Relaxed crystal structures

SnV3O9 (Cc), relaxed in r2SCAN+U:
{"group": "Cc", "cell": {"a": 8.778, "b": 10.285, "c": 7.587, "beta": 90.23}, "sites": [["Sn", "4a", 0.19, -0.0004, 0], ["V", "4a", 0.8209, 0.9954, 0.0394], ["V", "4a", 0.0077, 0.2985, 0.0331], ["V", "4a", 0.0081, 0.7007, 0.97], ["O", "4a", 0.9989, 0.1272, 0.0302], ["O", "4a", 0.9987, 0.8716, 0.9751], ["O", "4a", 0.355, 0.1371, 0.065], ["O", "4a", 0.3541, 0.8617, 0.9367], ["O", "4a", 0.6705, 0.1364, 0.0459], ["O", "4a", 0.6698, 0.8654, 0.96], ["O", "4a", -0.0022, 0.3496, 0.251], ["O", "4a", 0.1826, 0.9477, 0.2504], ["O", "4a", 0.8241, 0.968, 0.2489]]}

GeV3O9 (Cc), relaxed in r2SCAN+U:
{"group": "Cc", "cell": {"a": 13.851, "b": 6.866, "c": 9.884, "beta": 126.35}, "sites": [["Ge", "4a", 0, 0.2456, 0], ["V", "4a", 0.1199, 0.4023, 0.8116], ["V", "4a", 0.2525, 0.0196, 0.7529], ["V", "4a", 0.3738, 0.3994, 0.6811], ["O", "4a", 0.0108, 0.3586, 0.8379], ["O", "4a", 0.0848, 0.4554, 0.1475], ["O", "4a", 0.144, 0.1157, 0.0877], ["O", "4a", 0.188, 0.1707, 0.8139], ["O", "4a", 0.2508, 0.499, 0.504], ["O", "4a", 0.3257, 0.1645, 0.6955], ["O", "4a", 0.3542, 0.1287, 0.4131], ["O", "4a", 0.4156, 0.4678, 0.3511], ["O", "4a", 0.4866, 0.3719, 0.661]]}

GeV3O9 (P4212), relaxed in r2SCAN+U:
{"group": "P42_12", "cell": {"a": 8.695, "c": 4.518}, "sites": [["Ge", "2a", 0, 0, 0], ["V", "4f", 0.1748, 0.1748, 0.5], ["V", "2c", 0, 0.5, 0.7767], ["O", "2c", 0, 0.5, 0.1266], ["O", "8g", 0.0216, 0.1561, 0.2423], ["O", "8g", 0.157, 0.3443, 0.6678]]}
